Relaxed structures: P63/mmc Ta3AlC2(0001) on Pm-3m ZrIr3(111)

3 cells of Ta3AlC2(0001) on 1 of ZrIr3(111), with [01-10] along [10-1]; the film is strained by +4.5% and +4.5% in the plane and −4.3% along its normal. The learned potential PET-MAD placed the film on the substrate, for up to three pairs of terminations. DFT then relaxed up to 6 Å on each side of the interface, with the rest of the substrate held and the rest of the film rigid, and the same atoms of each slab alone.

The interface (6 Al, 12 C, 18 Ir, 18 Ta and 6 Zr atoms), relaxed in r2SCAN+rVV10:
60
Lattice="5.5759 0 0 -2.7879 4.8288 0 0 0 43.2" pbc="T T F"
Ir 0.003 1.609 6.675
Zr 2.792 1.608 6.671
Ir -1.395 4.023 6.674
Ir 1.392 4.019 6.675
Ir 1.399 0.811 8.886
Ir 4.178 0.807 8.886
Zr -0.005 3.222 8.87
Ir 2.787 3.213 8.885
Zr 0 0 11.167
Ir 2.788 0 11.167
Ir -1.394 2.414 11.167
Ir 1.394 2.414 11.167
Ir -0.004 1.6 13.448
Zr 2.784 1.593 13.413
Ir -1.387 4.002 13.447
Ir 1.387 4.007 13.45
Ir 1.392 0.764 15.696
Ir 4.155 0.793 15.714
Zr 0.019 3.185 15.741
Ir 2.78 3.173 15.704
Zr 2.697 4.801 17.826
Ir 1.532 2.27 18.04
Ir -1.358 2.439 18.121
Ir -0.031 4.771 18.128
Ta 3.571 1.349 20.31
Ta 0.729 3.004 20.281
Ta -1.891 4.529 20.482
C -0.142 1.334 21.504
C 2.619 2.946 21.513
C -0.12 4.567 21.588
Ta 1.706 1.364 22.823
Ta -1.075 2.922 22.848
Ta 1.676 4.554 22.823
C 3.566 1.335 24.116
C 0.78 2.946 24.116
C -2.003 4.554 24.115
Ta -0.152 1.335 25.267
Ta 2.636 2.945 25.267
Ta -0.152 4.554 25.267
Al 1.708 1.333 27.422
Al -1.08 2.943 27.422
Al 1.708 4.553 27.422
Ta -0.15 1.332 29.582
Ta 2.638 2.941 29.582
Ta -0.15 4.551 29.582
C 3.567 1.332 30.734
C 0.779 2.941 30.734
C -2.009 4.551 30.734
Ta 1.708 1.331 32.008
Ta -1.08 2.941 32.008
Ta 1.708 4.551 32.008
C -0.152 1.33 33.29
C 2.636 2.94 33.29
C -0.152 4.55 33.29
Ta 3.563 1.331 34.452
Ta 0.775 2.941 34.452
Ta -2.013 4.55 34.452
Al 1.717 1.331 36.577
Al -1.071 2.941 36.577
Al 1.717 4.551 36.577

The strained slab of P63/mmc Ta3AlC2(0001) alone (6 Al, 12 C and 18 Ta atoms), relaxed in r2SCAN+rVV10:
36
Lattice="5.5759 0 0 -2.7879 4.8288 0 0 0 30.24" pbc="T T F"
Ta 3.529 1.212 7.072
Ta 0.741 2.821 7.072
Ta -2.047 4.431 7.072
C -0.189 1.21 8.136
C 2.598 2.819 8.136
C -0.189 4.429 8.136
Ta 1.669 1.21 9.464
Ta -1.119 2.819 9.464
Ta 1.669 4.429 9.464
C 3.528 1.21 10.749
C 0.74 2.82 10.749
C -2.048 4.429 10.749
Ta -0.19 1.208 11.888
Ta 2.598 2.818 11.888
Ta -0.19 4.428 11.888
Al 1.671 1.207 14.044
Al -1.117 2.816 14.044
Al 1.671 4.426 14.044
Ta -0.188 1.205 16.203
Ta 2.6 2.815 16.203
Ta -0.188 4.424 16.203
C 3.529 1.205 17.355
C 0.741 2.815 17.355
C -2.047 4.424 17.355
Ta 1.67 1.205 18.629
Ta -1.118 2.814 18.629
Ta 1.67 4.424 18.629
C -0.19 1.204 19.911
C 2.598 2.813 19.911
C -0.19 4.423 19.911
Ta 3.525 1.205 21.073
Ta 0.737 2.814 21.073
Ta -2.051 4.424 21.073
Al 1.679 1.205 23.198
Al -1.109 2.814 23.198
Al 1.679 4.424 23.198

The interface (6 Al, 12 C, 18 Ir, 18 Ta and 6 Zr atoms), relaxed in r2SCAN+rVV10:
60
Lattice="5.5759 0 0 -2.7879 4.8288 0 0 0 43.2" pbc="T T F"
Ir 0.003 1.609 6.812
Zr 2.792 1.608 6.808
Ir -1.395 4.023 6.811
Ir 1.392 4.019 6.811
Ir 1.399 0.811 9.023
Ir 4.178 0.807 9.023
Zr -0.005 3.222 9.007
Ir 2.787 3.213 9.022
Zr 0 0 11.303
Ir 2.788 0 11.303
Ir -1.394 2.414 11.303
Ir 1.394 2.414 11.303
Zr 2.786 1.609 13.547
Ir -0.008 1.616 13.581
Ir -1.393 4.016 13.585
Ir 1.382 4.017 13.589
Ir 1.392 0.801 15.815
Ir 4.169 0.791 15.839
Ir 2.773 3.212 15.846
Zr -0.01 3.205 15.908
Zr 0.046 0.044 17.98
Ir 2.783 0.02 18.163
Ir 1.436 2.394 18.166
Ir 4.152 2.402 18.217
Al -0.035 3.116 20.121
Al 3.835 0.749 20.28
Al 2.659 3.077 20.276
Ta 1.375 0.779 22.363
Ta 4.141 2.373 22.522
Ta 1.349 3.987 22.505
C 5.118 0.762 23.608
C 2.263 2.333 23.619
C -0.525 4.027 23.609
Ta 3.205 0.757 24.911
Ta 0.432 2.361 24.909
Ta 3.218 3.988 24.903
C 1.356 0.761 26.199
C 4.144 2.371 26.199
C 1.356 3.981 26.199
Ta 5.073 0.762 27.353
Ta 2.285 2.371 27.353
Ta -0.503 3.981 27.353
Al 3.219 0.762 29.506
Al 0.431 2.372 29.506
Al 3.219 3.982 29.506
Ta 5.073 0.763 31.665
Ta 2.285 2.373 31.665
Ta -0.503 3.982 31.665
C 1.359 0.762 32.801
C 4.147 2.372 32.801
C 1.359 3.981 32.801
Ta 3.22 0.764 34.086
Ta 0.432 2.373 34.086
Ta 3.22 3.983 34.086
C 5.074 0.766 35.364
C 2.286 2.375 35.364
C -0.502 3.985 35.364
Ta 1.356 0.764 36.513
Ta 4.143 2.373 36.513
Ta 1.356 3.983 36.513

The strained slab of P63/mmc Ta3AlC2(0001) alone (6 Al, 12 C and 18 Ta atoms), relaxed in r2SCAN+rVV10:
36
Lattice="5.5759 0 0 -2.7879 4.8288 0 0 0 30.24" pbc="T T F"
Al 3.15 0.741 6.957
Al 0.362 2.351 6.957
Al 3.15 3.961 6.957
Ta 1.292 0.746 9.117
Ta 4.08 2.355 9.117
Ta 1.292 3.965 9.117
C 5.011 0.748 10.298
C 2.223 2.358 10.298
C -0.565 3.967 10.298
Ta 3.151 0.746 11.594
Ta 0.364 2.356 11.594
Ta 3.151 3.966 11.594
C 1.296 0.752 12.882
C 4.084 2.361 12.882
C 1.296 3.971 12.882
Ta 5.013 0.752 14.036
Ta 2.225 2.362 14.036
Ta -0.563 3.971 14.036
Al 3.158 0.753 16.189
Al 0.37 2.362 16.189
Al 3.158 3.972 16.189
Ta 5.012 0.753 18.348
Ta 2.224 2.363 18.348
Ta -0.564 3.973 18.348
C 1.299 0.752 19.483
C 4.087 2.362 19.483
C 1.299 3.972 19.483
Ta 3.16 0.754 20.768
Ta 0.372 2.364 20.768
Ta 3.16 3.973 20.768
C 5.014 0.756 22.046
C 2.226 2.366 22.046
C -0.562 3.975 22.046
Ta 1.295 0.754 23.195
Ta 4.083 2.364 23.195
Ta 1.295 3.973 23.195
